Relaxed structures: R-3m BaNiF6(11-20) on I-42d CuGaS2(101)

2 cells of BaNiF6(11-20) on 2 of CuGaS2(101), with [1-102] along [11-1]; the film is strained by +5.0% and +2.5% in the plane and −2.1% along its normal. The learned potential PET-MAD placed the film on the substrate, for up to three pairs of terminations. DFT then relaxed up to 6 Å on each side of the interface, with the rest of the substrate held and the rest of the film rigid, and the same atoms of each slab alone.

The interface (10 Ba, 20 Cu, 60 F, 20 Ga, 10 Ni and 40 S atoms), relaxed in r2SCAN+rVV10:
160
Lattice="-2.6528 5.8653 0 -7.9583 -5.8653 0 0 0 56" pbc="T T F"
S -6.952 1.563 7.487
S -1.647 1.563 7.487
Cu -8.031 -5.598 8.041
Cu -5.378 0.267 8.041
Cu -8.263 -3.011 8.693
Cu -5.611 2.854 8.693
S -9.19 -0.915 8.993
S -3.884 -0.915 8.993
Ga -7.873 0.956 9.444
Ga -2.568 0.956 9.444
S -6.598 -3.18 10.149
S -3.945 2.685 10.149
Ga -5.313 -1.379 10.739
Ga -2.66 4.486 10.739
S -6.64 0.38 11.323
S -1.335 0.38 11.323
Cu -7.958 -3.727 11.9
Cu -5.305 2.138 11.9
S -9.282 -1.967 12.5
S -3.977 -1.967 12.5
Cu -7.958 -0.2 13.091
Cu -2.653 -0.2 13.091
S -6.632 -4.301 13.681
S -3.979 1.565 13.681
Ga -5.306 -2.533 14.274
Ga -2.653 3.332 14.274
S -6.634 -0.767 14.866
S -1.329 -0.767 14.866
Ga -7.958 -4.866 15.457
Ga -5.306 0.999 15.457
S -6.632 2.767 16.051
S -1.326 2.767 16.051
Cu -7.958 -1.333 16.64
Cu -2.653 -1.333 16.64
S -9.282 0.433 17.232
S -3.977 0.433 17.232
Cu -5.306 -3.666 17.823
Cu -2.653 2.199 17.823
S -6.632 -1.901 18.413
S -3.979 3.964 18.413
Ga -5.306 -0.134 19.006
Ga -2.653 5.732 19.006
S -6.634 1.633 19.598
S -1.329 1.633 19.598
Ga -7.958 -2.466 20.189
Ga -5.306 3.399 20.189
S -9.285 -0.699 20.783
S -3.979 -0.699 20.783
Cu -7.958 1.066 21.372
Cu -2.653 1.066 21.372
S -6.629 -3.033 21.964
S -3.977 2.832 21.964
Cu -5.306 -1.267 22.555
Cu -2.653 4.599 22.555
S -6.632 0.499 23.144
S -1.326 0.499 23.144
Ga -7.958 -3.599 23.738
Ga -5.306 2.266 23.738
S -9.287 -1.833 24.329
S -3.982 -1.833 24.329
Ga -7.938 -0.08 24.949
Ga -2.641 -0.072 24.95
S -6.61 -4.151 25.509
S -3.981 1.705 25.508
Cu -2.654 3.477 26.127
Cu -5.25 -2.403 26.176
S -6.637 -0.668 26.698
S -1.334 -0.645 26.704
Cu -7.966 -4.743 27.281
Cu -5.31 1.079 27.289
S -6.54 2.889 27.912
S -1.325 2.885 27.853
Ga -7.979 -1.214 28.578
Ga -2.623 -1.14 28.637
S -9.337 0.538 29.032
S -4.059 0.54 29.082
Ga -5.442 -3.528 29.529
Ga -2.808 2.368 29.589
S -6.491 -1.685 30.152
S -3.752 4.299 30.214
F -1.787 1.605 30.84
F -7.349 1.636 31.097
F -4.911 2.124 31.73
F -9.086 -0.95 31.761
F -4.122 -2.206 32.582
F -8.211 -5.198 32.741
Ni -6.379 1.912 32.714
F -6.012 0.16 32.778
Ni -2.485 4.804 32.909
Ba -3.175 0.467 33.039
F -2.174 3.042 32.996
Ba -7.365 -2.51 33.143
F -7.878 1.694 33.683
F -3.96 4.603 33.929
F -5.355 2.111 34.176
F -9.191 -0.813 34.301
F -7.902 -3.834 35.305
F -6.498 -1.232 35.271
F -3.94 -0.844 35.273
F -2.515 1.633 35.295
F -4.841 -2.82 36.431
Ni -5.213 -1.075 36.504
F -0.852 0.085 36.487
Ba -8.501 0.41 36.501
F -5.585 0.664 36.542
Ni -1.233 1.827 36.521
Ba -4.542 3.352 36.462
F -1.612 3.561 36.529
F -7.929 -3.826 37.748
F -6.483 -1.328 37.725
F -3.949 -0.893 37.748
F -2.504 1.605 37.725
F -9.235 -0.869 38.833
F -7.798 1.629 38.814
F -5.256 2.064 38.833
F -3.818 4.561 38.814
F -6.134 0.093 40.04
F -2.155 3.026 40.04
Ba -7.191 -2.563 40.05
F -4.28 -2.288 40.068
Ba -3.212 0.369 40.05
F -0.301 0.645 40.068
Ni -6.533 1.835 40.054
Ni -2.554 4.767 40.054
F -9.255 -0.893 41.298
F -7.809 1.605 41.275
F -5.276 2.039 41.298
F -3.83 4.538 41.275
F -7.909 -3.801 42.382
F -6.471 -1.304 42.364
F -3.929 -0.869 42.382
F -2.492 1.629 42.364
F -4.816 -2.84 43.593
Ni -5.207 -1.102 43.599
F -0.837 0.093 43.593
Ba -8.517 0.365 43.639
F -5.597 0.638 43.636
Ni -1.228 1.831 43.599
Ba -4.538 3.298 43.639
F -1.617 3.57 43.636
F -7.922 -3.836 44.842
F -6.487 -1.335 44.817
F -3.943 -0.903 44.842
F -2.508 1.598 44.817
F -9.219 -0.905 46.002
F -7.805 1.659 45.98
F -5.239 2.028 46.002
F -3.826 4.592 45.98
Ba -7.184 -2.569 47.096
Ba -3.205 0.364 47.096
F -6.183 0.069 47.25
F -2.204 3.001 47.25
F -8.203 -5.201 47.284
F -4.224 -2.268 47.284
Ni -6.53 1.832 47.253
Ni -2.551 4.765 47.253
F -7.815 1.662 48.443
F -3.836 4.595 48.443
F -9.244 -0.953 48.469
F -5.265 1.98 48.469

The strained slab of R-3m BaNiF6(11-20) alone (10 Ba, 60 F and 10 Ni atoms), relaxed in r2SCAN+rVV10:
80
Lattice="-2.6528 5.8653 0 -7.9583 -5.8653 0 0 0 30.24" pbc="T T F"
F -7.811 1.764 6.748
F -3.832 4.694 6.749
F -9.234 -0.912 6.79
F -5.254 2.021 6.791
F -6.231 0.084 7.907
F -2.249 3.016 7.907
F -8.191 -5.182 8.013
F -4.211 -2.248 8.013
Ni -6.547 1.851 7.968
Ni -2.568 4.783 7.968
Ba -7.201 -2.54 8.099
Ba -3.222 0.392 8.099
F -9.25 -0.96 9.24
F -7.856 1.65 9.198
F -5.271 1.972 9.24
F -3.876 4.581 9.198
F -6.484 -1.262 10.342
F -2.505 1.67 10.342
F -7.919 -3.748 10.374
F -3.94 -0.815 10.374
F -4.826 -2.803 11.541
F -0.847 0.13 11.541
Ba -8.54 0.387 11.531
Ba -4.561 3.319 11.531
Ni -5.221 -1.07 11.585
F -5.618 0.662 11.621
Ni -1.242 1.863 11.585
F -1.639 3.594 11.621
F -7.94 -3.814 12.82
F -6.495 -1.316 12.797
F -3.961 -0.881 12.82
F -2.515 1.617 12.797
F -9.247 -0.857 13.905
F -7.809 1.641 13.886
F -5.268 2.076 13.905
F -3.83 4.573 13.886
Ba -7.203 -2.551 15.122
F -4.292 -2.276 15.14
F -6.146 0.105 15.112
Ba -3.224 0.381 15.122
F -0.313 0.657 15.14
Ni -6.545 1.847 15.126
F -2.167 3.037 15.112
Ni -2.566 4.779 15.126
F -7.821 1.617 16.347
F -3.842 4.55 16.347
F -9.267 -0.881 16.37
F -5.288 2.051 16.37
F -6.483 -1.292 17.436
F -2.504 1.641 17.436
F -7.92 -3.789 17.455
F -3.941 -0.857 17.455
F -4.828 -2.828 18.666
Ni -5.219 -1.09 18.671
F -0.849 0.105 18.666
Ba -8.529 0.377 18.712
F -5.608 0.65 18.708
Ni -1.24 1.843 18.671
Ba -4.55 3.31 18.712
F -1.629 3.582 18.708
F -7.934 -3.824 19.914
F -6.499 -1.323 19.889
F -3.955 -0.891 19.914
F -2.52 1.61 19.889
F -9.23 -0.893 21.074
F -7.817 1.671 21.052
F -5.251 2.04 21.074
F -3.838 4.604 21.052
Ba -7.196 -2.557 22.168
Ba -3.216 0.376 22.168
F -6.195 0.081 22.322
Ni -6.542 1.844 22.326
F -2.216 3.013 22.322
Ni -2.563 4.777 22.326
F -8.215 -5.189 22.356
F -4.236 -2.257 22.356
F -9.256 -0.941 23.541
F -7.827 1.674 23.515
F -5.277 1.992 23.541
F -3.848 4.607 23.515

The interface (10 Ba, 20 Cu, 60 F, 20 Ga, 10 Ni and 40 S atoms), relaxed in r2SCAN+rVV10:
160
Lattice="-2.6528 5.8653 0 -7.9583 -5.8653 0 0 0 56" pbc="T T F"
S -9.284 -0.834 7.419
S -3.979 -0.834 7.419
S -6.692 -3.13 8.406
S -4.04 2.735 8.406
Ga -8.339 0.771 8.545
Ga -3.034 0.771 8.545
Ga -5.313 -1.472 9.099
Ga -2.661 4.394 9.099
S -6.557 0.371 9.827
S -1.252 0.371 9.827
Cu -7.859 -3.69 10.287
Cu -5.207 2.175 10.287
S -9.297 -1.992 10.929
S -3.992 -1.992 10.929
Cu -7.992 -0.219 11.51
Cu -2.686 -0.22 11.51
S -6.631 -4.296 12.122
S -3.979 1.569 12.122
Ga -5.306 -2.533 12.711
Ga -2.653 3.332 12.711
S -6.634 -0.767 13.303
S -1.329 -0.767 13.303
Ga -7.958 -4.866 13.894
Ga -5.306 0.999 13.894
S -6.632 2.767 14.488
S -1.326 2.767 14.488
Cu -7.958 -1.333 15.077
Cu -2.653 -1.333 15.077
S -9.282 0.433 15.668
S -3.977 0.433 15.668
Cu -5.306 -3.666 16.26
Cu -2.653 2.199 16.26
S -6.632 -1.901 16.849
S -3.979 3.964 16.849
Ga -5.306 -0.134 17.443
Ga -2.653 5.732 17.443
S -6.634 1.633 18.034
S -1.329 1.633 18.034
Ga -7.958 -2.466 18.626
Ga -5.306 3.399 18.626
S -9.285 -0.699 19.219
S -3.979 -0.699 19.219
Cu -7.958 1.066 19.809
Cu -2.653 1.066 19.809
S -6.629 -3.033 20.4
S -3.977 2.832 20.4
Cu -5.306 -1.267 20.992
Cu -2.653 4.599 20.992
S -6.632 0.499 21.581
S -1.326 0.499 21.581
Ga -7.958 -3.599 22.175
Ga -5.306 2.266 22.175
S -9.287 -1.833 22.766
S -3.982 -1.833 22.766
Ga -7.958 -0.067 23.358
Ga -2.653 -0.067 23.358
S -6.632 -4.165 23.951
S -3.979 1.701 23.951
Cu -5.306 -2.4 24.541
Cu -2.653 3.466 24.541
S -6.652 -0.64 25.137
S -1.288 -0.63 25.12
Cu -5.304 1.108 25.7
Cu -7.905 -4.748 25.804
S -6.608 2.886 26.245
S -1.337 2.888 26.316
Ga -7.982 -1.232 26.923
Ga -2.617 -1.235 26.888
S -3.846 0.611 27.361
S -9.324 0.494 27.655
Ga -5.156 -3.659 28.082
Ga -2.617 2.409 28.179
S -6.473 -1.818 28.579
Cu -5.447 0.132 28.736
S -4.103 4.114 28.773
Cu -0.346 0.2 29.336
S -6.561 1.608 29.824
Cu -7.737 -2.972 29.889
S -1.653 1.891 30.075
Cu -5.738 3.583 30.436
F -2.908 -0.568 31.297
F -2.941 5.5 31.525
F -6.938 -3.33 31.645
F -4.355 -2.635 31.882
F -4.129 3.539 32.508
Ni -1.674 -0.523 32.731
F -7.852 0.937 32.785
F -1.944 1.239 32.882
Ni -5.714 -3.207 33.016
F -6.246 -1.476 33.126
Ba -8.988 -1.92 33.193
Ba -5.105 1.036 33.243
F -3.05 -0.73 33.878
F -3.098 5.355 34.083
F -7.116 -3.676 34.156
F -4.473 -3.106 34.334
F -8.326 -0.591 35.343
F -4.353 2.362 35.331
F -1.78 2.721 35.34
F -5.724 -0.178 35.389
Ba -7.699 -4.831 36.542
F -6.658 -2.157 36.542
F -2.698 0.767 36.516
Ba -3.718 -1.884 36.596
Ni -7.038 -0.418 36.59
F -7.424 1.316 36.61
Ni -3.061 2.516 36.581
F -3.433 4.256 36.602
F -8.294 -0.651 37.825
F -5.76 -0.216 37.802
F -4.315 2.282 37.825
F -1.781 2.716 37.802
F -6.987 -3.608 38.909
F -4.446 -3.173 38.891
F -3.008 -0.675 38.909
F -0.466 -0.24 38.891
Ni -5.71 -3.379 40.13
Ba -9.031 -1.913 40.127
F -6.109 -1.637 40.117
Ni -1.731 -0.446 40.13
F -7.963 0.744 40.144
Ba -5.052 1.019 40.127
F -2.13 1.296 40.117
F -3.984 3.677 40.144
F -6.967 -3.584 41.375
F -4.434 -3.149 41.352
F -2.988 -0.651 41.375
F -0.455 -0.216 41.352
F -5.772 -0.24 42.441
F -1.793 2.692 42.441
F -8.314 -0.675 42.459
F -4.335 2.257 42.459
Ba -7.705 -4.842 43.716
F -6.647 -2.182 43.713
Ba -3.726 -1.909 43.716
Ni -7.036 -0.442 43.675
F -2.667 0.751 43.713
F -7.427 1.295 43.67
Ni -3.057 2.49 43.675
F -3.448 4.228 43.67
F -8.3 -0.641 44.919
F -5.756 -0.21 44.894
F -4.321 2.291 44.919
F -1.777 2.723 44.894
F -7.004 -3.572 46.079
F -4.438 -3.204 46.057
F -3.025 -0.639 46.079
F -0.459 -0.271 46.057
Ba -9.039 -1.908 47.172
Ba -5.059 1.025 47.172
Ni -5.713 -3.377 47.33
F -6.06 -1.613 47.327
Ni -1.734 -0.444 47.33
F -2.081 1.32 47.327
F -8.019 0.724 47.361
F -4.04 3.657 47.361
F -6.978 -3.524 48.546
F -4.428 -3.207 48.52
F -2.999 -0.591 48.546
F -0.449 -0.274 48.52
